Relaxed structures: amorphous Sc2Zr2O7 on 4H-SiC

The learned potential PET-MAD made the insulator by melting and quenching. DFT then relaxed each cell, the stacks only partly.

A periodic stack with two interfaces, and hydrogen caps where the channel is cut (C120H24O75Sc18Si120Zr18), relaxed in r2SCAN:
375
Lattice="9.2284 5.328 0 -9.2284 5.328 0 0 0 43.8869" pbc="T T T"
Si 1.543 2.635 0.002
Si 4.587 2.674 0.028
Si -3.086 5.298 0.039
Si 3.064 5.327 0.006
C -0.002 1.762 0.612
C -4.622 4.419 0.614
C -1.545 4.419 0.631
C 1.525 4.433 0.603
C 4.602 4.446 0.624
C -6.154 7.095 0.639
C -3.092 7.097 0.611
C -0.021 7.083 0.59
C 3.053 7.094 0.615
C 6.127 7.09 0.602
C 1.54 9.743 0.591
C -1.541 9.755 0.612
Si 0 1.772 2.502
Si -4.616 4.433 2.506
Si -1.537 4.435 2.516
Si 1.534 4.44 2.507
Si 4.612 4.443 2.516
Si -6.153 7.101 2.517
Si -3.079 7.104 2.513
Si -0.003 7.1 2.502
Si 3.072 7.103 2.506
Si 6.146 7.101 2.499
Si -1.538 9.765 2.506
Si 1.54 9.762 2.493
C -1.538 0.888 3.142
C 1.538 0.888 3.142
C -6.152 3.552 3.142
C -3.076 3.552 3.142
C 0 3.552 3.142
C 3.076 3.552 3.142
C 6.152 3.552 3.142
C -4.614 6.216 3.142
C -1.538 6.216 3.142
C 1.538 6.216 3.142
C 4.614 6.216 3.142
C 0 8.88 3.142
Si -1.538 0.888 5.036
Si 1.538 0.888 5.036
Si -6.152 3.552 5.036
Si -3.076 3.552 5.036
Si 0 3.552 5.036
Si 3.076 3.552 5.036
Si 6.152 3.552 5.036
Si -4.614 6.216 5.036
Si -1.538 6.216 5.036
Si 1.538 6.216 5.036
Si 4.614 6.216 5.036
Si 0 8.88 5.036
C -3.076 1.776 5.666
C 0 1.776 5.666
C 3.076 1.776 5.666
C -7.69 4.44 5.666
C -4.614 4.44 5.666
C -1.538 4.44 5.666
C 1.538 4.44 5.666
C 4.614 4.44 5.666
C 7.69 4.44 5.666
C -3.076 7.104 5.666
C 0 7.104 5.666
C 3.076 7.104 5.666
Si -3.076 1.776 7.554
Si 0 1.776 7.554
Si 3.076 1.776 7.554
Si -7.69 4.44 7.554
Si -4.614 4.44 7.554
Si -1.538 4.44 7.554
Si 1.538 4.44 7.554
Si 4.614 4.44 7.554
Si 7.69 4.44 7.554
Si -3.076 7.104 7.554
Si 0 7.104 7.554
Si 3.076 7.104 7.554
C 0 0 8.178
C -4.614 2.664 8.178
C -1.538 2.664 8.178
C 1.538 2.664 8.178
C 4.614 2.664 8.178
C -6.152 5.328 8.178
C -3.076 5.328 8.178
C 0 5.328 8.178
C 3.076 5.328 8.178
C 6.152 5.328 8.178
C -1.538 7.992 8.178
C 1.538 7.992 8.178
Si 0 0 10.071
Si -4.614 2.664 10.071
Si -1.538 2.664 10.071
Si 1.538 2.664 10.071
Si 4.614 2.664 10.071
Si -6.152 5.328 10.071
Si -3.076 5.328 10.071
Si 0 5.328 10.071
Si 3.076 5.328 10.071
Si 6.152 5.328 10.071
Si -1.538 7.992 10.071
Si 1.538 7.992 10.071
C -3.076 1.776 10.702
C 0 1.776 10.702
C 3.076 1.776 10.702
C -7.69 4.44 10.702
C -4.614 4.44 10.702
C -1.538 4.44 10.702
C 1.538 4.44 10.702
C 4.614 4.44 10.702
C 7.69 4.44 10.702
C -3.076 7.104 10.702
C 0 7.104 10.702
C 3.076 7.104 10.702
H -3.076 1.776 11.772
H 0 1.776 11.772
H 3.076 1.776 11.772
H -7.69 4.44 11.772
H -4.614 4.44 11.772
H -1.538 4.44 11.772
H 1.538 4.44 11.772
H 4.614 4.44 11.772
H 7.69 4.44 11.772
H -3.076 7.104 11.772
H 0 7.104 11.772
H 3.076 7.104 11.772
H -3.076 1.776 15.632
H 0 1.776 15.632
H 3.076 1.776 15.632
H -7.69 4.44 15.632
H -4.614 4.44 15.632
H -1.538 4.44 15.632
H 1.538 4.44 15.632
H 4.614 4.44 15.632
H 7.69 4.44 15.632
H -3.076 7.104 15.632
H 0 7.104 15.632
H 3.076 7.104 15.632
C -3.076 1.776 16.702
C 0 1.776 16.702
C 3.076 1.776 16.702
C -7.69 4.44 16.702
C -4.614 4.44 16.702
C -1.538 4.44 16.702
C 1.538 4.44 16.702
C 4.614 4.44 16.702
C 7.69 4.44 16.702
C -3.076 7.104 16.702
C 0 7.104 16.702
C 3.076 7.104 16.702
Si 0 0 17.333
Si -4.614 2.664 17.333
Si -1.538 2.664 17.333
Si 1.538 2.664 17.333
Si 4.614 2.664 17.333
Si -6.152 5.328 17.333
Si -3.076 5.328 17.333
Si 0 5.328 17.333
Si 3.076 5.328 17.333
Si 6.152 5.328 17.333
Si -1.538 7.992 17.333
Si 1.538 7.992 17.333
C 0 0 19.227
C -4.614 2.664 19.227
C -1.538 2.664 19.227
C 1.538 2.664 19.227
C 4.614 2.664 19.227
C -6.152 5.328 19.227
C -3.076 5.328 19.227
C 0 5.328 19.227
C 3.076 5.328 19.227
C 6.152 5.328 19.227
C -1.538 7.992 19.227
C 1.538 7.992 19.227
Si -3.076 1.776 19.85
Si 0 1.776 19.85
Si 3.076 1.776 19.85
Si -7.69 4.44 19.85
Si -4.614 4.44 19.85
Si -1.538 4.44 19.85
Si 1.538 4.44 19.85
Si 4.614 4.44 19.85
Si 7.69 4.44 19.85
Si -3.076 7.104 19.85
Si 0 7.104 19.85
Si 3.076 7.104 19.85
C -3.076 1.776 21.738
C 0 1.776 21.738
C 3.076 1.776 21.738
C -7.69 4.44 21.738
C -4.614 4.44 21.738
C -1.538 4.44 21.738
C 1.538 4.44 21.738
C 4.614 4.44 21.738
C 7.69 4.44 21.738
C -3.076 7.104 21.738
C 0 7.104 21.738
C 3.076 7.104 21.738
Si -1.538 0.888 22.368
Si 1.538 0.888 22.368
Si -6.152 3.552 22.368
Si -3.076 3.552 22.368
Si 0 3.552 22.368
Si 3.076 3.552 22.368
Si 6.152 3.552 22.368
Si -4.614 6.216 22.368
Si -1.538 6.216 22.368
Si 1.538 6.216 22.368
Si 4.614 6.216 22.368
Si 0 8.88 22.368
C -1.538 0.888 24.262
C 1.538 0.888 24.262
C -6.152 3.552 24.262
C -3.076 3.552 24.262
C 0 3.552 24.262
C 3.076 3.552 24.262
C 6.152 3.552 24.262
C -4.614 6.216 24.262
C -1.538 6.216 24.262
C 1.538 6.216 24.262
C 4.614 6.216 24.262
C 0 8.88 24.262
Si -3.082 1.784 24.907
Si 0 1.778 24.903
Si 3.076 1.776 24.872
Si -4.611 4.439 24.899
Si -1.532 4.444 24.903
Si 1.54 4.434 24.887
Si 4.616 4.436 24.864
Si 7.694 4.442 24.901
Si -3.066 7.106 24.909
Si 0 7.105 24.908
Si 3.086 7.111 24.901
Si 1.527 9.762 24.903
C 4.624 4.434 26.729
C -6.148 7.1 26.748
C -3.086 1.806 26.817
C 0.005 1.794 26.81
C 1.56 4.431 26.771
C -4.607 4.462 26.787
C -1.517 4.459 26.801
C 7.697 4.462 26.787
C -3.046 7.123 26.832
C 0.006 7.107 26.811
C 3.107 7.122 26.81
C 1.514 9.758 26.816
Si -6.165 5.33 27.349
Si 3.105 5.322 27.328
Si -4.615 7.989 27.339
Si -1.542 2.687 27.402
Si 1.568 2.659 27.419
Si -3.06 5.342 27.435
Si 0.041 5.327 27.432
Si 6.146 5.34 27.376
Si 1.549 7.968 27.418
Si -0.021 0.027 27.462
Si -4.601 2.721 27.512
Si -1.504 8.034 27.478
O 4.494 2.68 29
O -6.263 5.329 28.988
O 3.166 5.279 28.988
O 6.027 5.284 28.988
O -0.101 0.139 29.121
O 1.637 2.547 29.07
O -1.565 2.741 29.067
O -3.03 5.259 29.064
O 0.265 5.327 29.056
O 1.661 7.851 29.09
O -1.371 8.194 29.106
O -4.603 2.928 29.181
Zr 4.704 4.334 30.212
Sc 0.025 2.032 30.279
Sc -6.336 3.775 30.335
Zr 1.686 6.063 30.283
Sc -5.955 6.852 30.307
Zr -2.827 3.812 30.421
Zr -0.952 9.441 30.64
O 6.371 4.375 31.288
O -5.309 5.175 31.429
O -1.059 3.289 31.542
O 1.035 9.483 31.502
O -0.811 0.719 31.642
O 1.721 1.873 31.63
O 4.311 2.754 31.616
O 3.263 5.09 31.567
O 2.602 7.534 31.56
O 0.365 6.13 31.787
O -3.7 2.532 31.915
O -2.58 5.242 31.948
O -1.124 8.3 32.454
Sc 4.056 6.66 32.706
Zr -2.024 1.745 33
Sc -8.363 5.716 33.032
Zr 0.951 7.856 33.008
Zr 2.767 3.097 33.116
Zr -0.807 5.011 33.098
Sc -3.028 8.767 33.095
Zr -4.226 5.445 33.193
O 5.722 5.544 33.481
O 1.245 4.317 33.592
O -4.55 7.272 33.965
O -1.262 3.289 34.116
O 2.715 7.091 34.14
O -0.766 0.748 34.198
O -5.307 4.27 34.248
O 1.881 1.71 34.28
O 0.857 9.383 34.252
O 0.051 6.471 34.532
O -2.464 5.474 34.557
O 3.715 4.189 34.711
O -2.475 8.641 35.041
O -3.559 2.214 35.117
Sc 1.974 5.413 35.204
Sc 5.304 5.573 35.608
Sc -0.69 9.973 35.565
Zr -2.211 3.668 35.9
Sc -1.5 6.882 35.933
Zr 3.722 8.402 35.881
Zr -4.67 7.855 36.044
Sc 1.26 2.091 36.208
O 3.564 6.366 36.51
O 6.957 5.437 36.719
O 1.784 4.229 36.807
O -8.709 5.626 36.835
O -6.14 6.98 36.815
O -0.742 2.632 36.906
O -4.018 4.118 36.903
O -1.533 5.228 37.047
O -0.722 8.542 37.14
O 2.211 8.722 37.062
O 4.797 4.178 37.31
O -3.152 7.229 37.291
Zr 6.773 3.939 38.086
Sc 3.105 5.087 38.139
Zr 0.947 9.581 38.316
Sc -3.101 5.259 38.36
Zr -0.887 2.008 38.801
O -2.439 3.377 39.24
O 0.978 0.813 39.332
O 7.431 5.603 39.323
O -4.6 6.045 39.739
O 4.181 6.218 39.702
O 3.083 3.784 39.804
O -6.704 3.889 39.783
O -0.348 8.703 39.752
O -0.008 3.426 39.982
O -1.82 6.072 40.013
O 1.517 6.18 39.995
O -3.173 8.8 40.022
Sc -6.57 5.814 40.44
Sc -0.11 7.039 40.847
Zr 3.074 7.531 40.787
Sc 4.636 4.675 40.94
Sc -1.745 4.116 40.994
Zr 1.525 4.199 40.955
Zr -3.409 6.956 41.016
Sc 7.829 4.601 41.083
O -0.055 5.248 42.182
O 6.162 5.227 42.229
O 3.067 5.323 42.211
O 1.463 7.798 42.19
O 4.413 7.946 42.212
O -1.572 7.962 42.19
O -0.013 10.609 42.239
O -1.614 2.661 42.261
O 1.641 2.692 42.259
O 4.629 2.763 42.256
O -3.026 5.328 42.274
O -6.104 5.401 42.255
Si 1.518 7.964 43.845
Si 4.583 7.977 43.846
Si -1.554 2.632 43.87
Si -6.151 5.324 43.866
Si -0.027 5.297 43.875
Si 6.15 5.319 43.88
Si -1.554 7.982 43.88
Si 0.011 10.647 43.859

A periodic stack with two interfaces, and hydrogen caps where the channel is cut (C120H24O75Sc18Si120Zr18), relaxed in r2SCAN:
375
Lattice="9.2284 5.328 0 -9.2284 5.328 0 0 0 43.9042" pbc="T T T"
Si -9.212 5.32 -0.003
Si -4.618 7.956 0.02
Si -3.087 5.307 0.056
C -0.002 1.774 0.611
C 3.05 1.763 0.593
C -4.63 4.438 0.633
C -1.532 4.419 0.594
C 4.609 4.425 0.629
C 7.681 4.442 0.569
C 1.526 4.468 0.618
C -3.077 7.085 0.647
C -0.014 7.1 0.604
C 3.08 7.103 0.565
C 6.134 7.097 0.618
C 1.535 9.758 0.628
Si 0.001 1.775 2.507
Si -7.69 4.439 2.511
Si -4.62 4.439 2.518
Si -1.532 4.435 2.505
Si 1.535 4.448 2.508
Si 4.613 4.438 2.513
Si 7.689 4.438 2.494
Si -6.159 7.098 2.5
Si -3.075 7.1 2.52
Si -0.002 7.101 2.498
Si 3.078 7.103 2.49
Si 6.148 7.102 2.511
C -1.538 0.888 3.142
C 1.538 0.888 3.142
C -6.152 3.552 3.142
C -3.076 3.552 3.142
C 0 3.552 3.142
C 3.076 3.552 3.142
C 6.152 3.552 3.142
C -4.614 6.216 3.142
C -1.538 6.216 3.142
C 1.538 6.216 3.142
C 4.614 6.216 3.142
C 0 8.88 3.142
Si -1.538 0.888 5.036
Si 1.538 0.888 5.036
Si -6.152 3.552 5.036
Si -3.076 3.552 5.036
Si 0 3.552 5.036
Si 3.076 3.552 5.036
Si 6.152 3.552 5.036
Si -4.614 6.216 5.036
Si -1.538 6.216 5.036
Si 1.538 6.216 5.036
Si 4.614 6.216 5.036
Si 0 8.88 5.036
C -3.076 1.776 5.666
C 0 1.776 5.666
C 3.076 1.776 5.666
C -7.69 4.44 5.666
C -4.614 4.44 5.666
C -1.538 4.44 5.666
C 1.538 4.44 5.666
C 4.614 4.44 5.666
C 7.69 4.44 5.666
C -3.076 7.104 5.666
C 0 7.104 5.666
C 3.076 7.104 5.666
Si -3.076 1.776 7.554
Si 0 1.776 7.554
Si 3.076 1.776 7.554
Si -7.69 4.44 7.554
Si -4.614 4.44 7.554
Si -1.538 4.44 7.554
Si 1.538 4.44 7.554
Si 4.614 4.44 7.554
Si 7.69 4.44 7.554
Si -3.076 7.104 7.554
Si 0 7.104 7.554
Si 3.076 7.104 7.554
C 0 0 8.178
C -4.614 2.664 8.178
C -1.538 2.664 8.178
C 1.538 2.664 8.178
C 4.614 2.664 8.178
C -6.152 5.328 8.178
C -3.076 5.328 8.178
C 0 5.328 8.178
C 3.076 5.328 8.178
C 6.152 5.328 8.178
C -1.538 7.992 8.178
C 1.538 7.992 8.178
Si 0 0 10.071
Si -4.614 2.664 10.071
Si -1.538 2.664 10.071
Si 1.538 2.664 10.071
Si 4.614 2.664 10.071
Si -6.152 5.328 10.071
Si -3.076 5.328 10.071
Si 0 5.328 10.071
Si 3.076 5.328 10.071
Si 6.152 5.328 10.071
Si -1.538 7.992 10.071
Si 1.538 7.992 10.071
C -3.076 1.776 10.702
C 0 1.776 10.702
C 3.076 1.776 10.702
C -7.69 4.44 10.702
C -4.614 4.44 10.702
C -1.538 4.44 10.702
C 1.538 4.44 10.702
C 4.614 4.44 10.702
C 7.69 4.44 10.702
C -3.076 7.104 10.702
C 0 7.104 10.702
C 3.076 7.104 10.702
H -3.076 1.776 11.772
H 0 1.776 11.772
H 3.076 1.776 11.772
H -7.69 4.44 11.772
H -4.614 4.44 11.772
H -1.538 4.44 11.772
H 1.538 4.44 11.772
H 4.614 4.44 11.772
H 7.69 4.44 11.772
H -3.076 7.104 11.772
H 0 7.104 11.772
H 3.076 7.104 11.772
H -3.076 1.776 15.632
H 0 1.776 15.632
H 3.076 1.776 15.632
H -7.69 4.44 15.632
H -4.614 4.44 15.632
H -1.538 4.44 15.632
H 1.538 4.44 15.632
H 4.614 4.44 15.632
H 7.69 4.44 15.632
H -3.076 7.104 15.632
H 0 7.104 15.632
H 3.076 7.104 15.632
C -3.076 1.776 16.702
C 0 1.776 16.702
C 3.076 1.776 16.702
C -7.69 4.44 16.702
C -4.614 4.44 16.702
C -1.538 4.44 16.702
C 1.538 4.44 16.702
C 4.614 4.44 16.702
C 7.69 4.44 16.702
C -3.076 7.104 16.702
C 0 7.104 16.702
C 3.076 7.104 16.702
Si 0 0 17.333
Si -4.614 2.664 17.333
Si -1.538 2.664 17.333
Si 1.538 2.664 17.333
Si 4.614 2.664 17.333
Si -6.152 5.328 17.333
Si -3.076 5.328 17.333
Si 0 5.328 17.333
Si 3.076 5.328 17.333
Si 6.152 5.328 17.333
Si -1.538 7.992 17.333
Si 1.538 7.992 17.333
C 0 0 19.227
C -4.614 2.664 19.227
C -1.538 2.664 19.227
C 1.538 2.664 19.227
C 4.614 2.664 19.227
C -6.152 5.328 19.227
C -3.076 5.328 19.227
C 0 5.328 19.227
C 3.076 5.328 19.227
C 6.152 5.328 19.227
C -1.538 7.992 19.227
C 1.538 7.992 19.227
Si -3.076 1.776 19.85
Si 0 1.776 19.85
Si 3.076 1.776 19.85
Si -7.69 4.44 19.85
Si -4.614 4.44 19.85
Si -1.538 4.44 19.85
Si 1.538 4.44 19.85
Si 4.614 4.44 19.85
Si 7.69 4.44 19.85
Si -3.076 7.104 19.85
Si 0 7.104 19.85
Si 3.076 7.104 19.85
C -3.076 1.776 21.738
C 0 1.776 21.738
C 3.076 1.776 21.738
C -7.69 4.44 21.738
C -4.614 4.44 21.738
C -1.538 4.44 21.738
C 1.538 4.44 21.738
C 4.614 4.44 21.738
C 7.69 4.44 21.738
C -3.076 7.104 21.738
C 0 7.104 21.738
C 3.076 7.104 21.738
Si -1.538 0.888 22.369
Si 1.538 0.888 22.369
Si -6.152 3.552 22.369
Si -3.076 3.552 22.369
Si 0 3.552 22.369
Si 3.076 3.552 22.369
Si 6.152 3.552 22.369
Si -4.614 6.216 22.369
Si -1.538 6.216 22.369
Si 1.538 6.216 22.369
Si 4.614 6.216 22.369
Si 0 8.88 22.369
C -1.538 0.888 24.262
C 1.538 0.888 24.262
C -6.152 3.552 24.262
C -3.076 3.552 24.262
C 0 3.552 24.262
C 3.076 3.552 24.262
C 6.152 3.552 24.262
C -4.614 6.216 24.262
C -1.538 6.216 24.262
C 1.538 6.216 24.262
C 4.614 6.216 24.262
C 0 8.88 24.262
Si -3.067 1.776 24.899
Si 0.002 1.78 24.891
Si 3.076 1.775 24.901
Si -7.684 4.439 24.886
Si -4.616 4.437 24.895
Si -1.536 4.441 24.912
Si 1.538 4.439 24.903
Si 4.612 4.44 24.901
Si 7.69 4.439 24.881
Si -3.079 7.102 24.903
Si 0.003 7.098 24.899
Si 3.079 7.106 24.901
C -3.043 1.777 26.8
C 0.014 1.789 26.779
C -7.677 4.447 26.771
C -4.619 4.431 26.791
C -1.533 4.447 26.822
C 1.545 4.438 26.801
C 4.611 4.447 26.795
C -6.15 7.103 26.81
C -3.084 7.101 26.808
C 0.009 7.094 26.801
C 3.088 7.117 26.8
C -1.533 9.769 26.758
Si 0.01 0.011 27.362
Si -4.581 2.651 27.399
Si -1.501 2.672 27.447
Si 1.542 2.667 27.418
Si 4.609 2.679 27.431
Si -6.149 5.323 27.417
Si -3.098 5.31 27.445
Si 3.077 5.341 27.448
Si 6.16 5.318 27.399
Si -1.538 8 27.37
Si 1.543 8.01 27.404
Si 0.02 5.313 27.451
O 6.161 5.314 29.032
O -1.527 8.015 29.028
O 0.034 10.631 28.982
O -4.456 2.657 29.06
O -1.398 2.67 29.104
O 1.538 2.657 29.094
O 4.53 2.716 29.082
O -6.101 5.337 29.094
O -3.157 5.273 29.083
O 0.046 5.285 29.139
O 2.983 5.429 29.062
O 1.478 8.063 29.059
Sc -1.762 6.219 30.169
Sc 1.768 6.337 30.299
Sc 6.365 6.931 30.326
Zr -0.114 9.14 30.281
Zr 3.1 1.849 30.418
Zr -5.155 3.956 30.505
Zr 0.096 3.322 30.622
Sc 5.671 3.924 30.603
O 0.017 7.237 31.21
O 7.549 4.58 31.318
O -2.896 7.339 31.302
O -1.309 4.653 31.526
O 5.16 5.79 31.472
O 2.883 7.881 31.485
O 4.022 3.219 31.59
O -5.213 5.684 31.562
O -1.223 1.961 31.665
O 1.556 2.317 31.686
O -3.708 3.118 31.653
O 1.375 4.879 31.724
O 0.845 9.982 31.845
Sc -0.241 5.984 32.812
Sc 4.324 6.98 32.83
Sc -3.818 6.692 32.91
Zr 8.462 5.509 32.977
Sc -2.126 3.322 33.091
Sc 2.735 3.749 33.053
Sc 1.676 8.603 33.138
O -1.845 6.923 33.862
O 1.18 6.852 33.902
O -3.447 4.913 34.008
O -5.307 7.576 34.034
O 6.935 4.786 34.077
O 3.8 5.425 34.096
O -0.758 1.875 34.179
O -0.781 4.507 34.162
O 3.318 8.48 34.224
O -3.525 2.073 34.335
O 0.577 9.853 34.4
O 1.744 3.989 34.925
Zr 5.602 5.371 35.312
Zr -4.365 3.761 35.425
Zr 0.003 3.089 35.516
Zr -1.818 5.86 35.52
Sc 1.98 5.914 35.494
Zr -5.46 7.252 35.995
O 1.594 1.594 36.085
O -5.799 5.152 36.076
O -2.255 3.846 36.189
Zr -7.775 4.707 36.162
O 4.899 3.731 36.326
O 0.05 5.878 36.443
O -3.542 6.396 36.572
O 3.284 5.863 37.089
O 6.604 5.954 37.091
O 1.758 8.216 37.162
O -4.428 2.853 37.279
O -1.467 8.278 37.383
O -0.393 2.746 37.472
O -8.94 5.407 37.624
Sc -2.438 2.61 37.888
O 3.167 2.551 37.873
Sc 4.159 4.393 38.17
Sc 0.119 7.183 38.173
Zr 1.25 1.93 38.339
Zr 7.742 4.7 38.441
Sc -3 7.187 38.404
Zr 3.305 7.464 38.493
O 5.914 3.775 39.24
O -1.359 6.311 39.207
O 1.644 6.407 39.443
O 4.653 6.27 39.594
O -0.106 8.912 39.61
O -1.6 1.162 39.695
O 0.584 3.337 39.797
O -3.25 3.44 39.791
O -6.152 3.763 39.817
O 3.201 4.023 39.927
O -7.874 6.101 39.978
O -3.843 6.281 39.999
Zr 1.594 4.815 40.781
Zr -4.579 4.7 40.869
Zr 6.044 7.07 40.908
Zr 1.304 9.506 40.881
Sc 4.76 4.073 41.128
Sc 0.088 1.873 41.16
Sc -1.766 6.299 41.16
O -1.599 2.465 42.24
O -4.466 2.797 42.215
O -6.138 5.157 42.216
O 3.1 5.198 42.234
O -9.082 5.368 42.247
O -0.057 5.386 42.164
O 5.99 5.384 42.227
O -1.621 7.896 42.239
O 1.411 2.885 42.271
O -3.087 5.237 42.307
O -4.588 7.927 42.312
O 1.471 8.06 42.254
Si -1.555 2.631 43.897
Si -4.611 2.683 43.876
Si 1.528 2.704 43.896
Si -6.167 5.307 43.872
Si -0.011 5.339 43.851
Si 3.079 5.31 43.884
Si 6.125 5.322 43.898
Si -1.559 7.978 43.866
Si 1.52 7.988 43.88
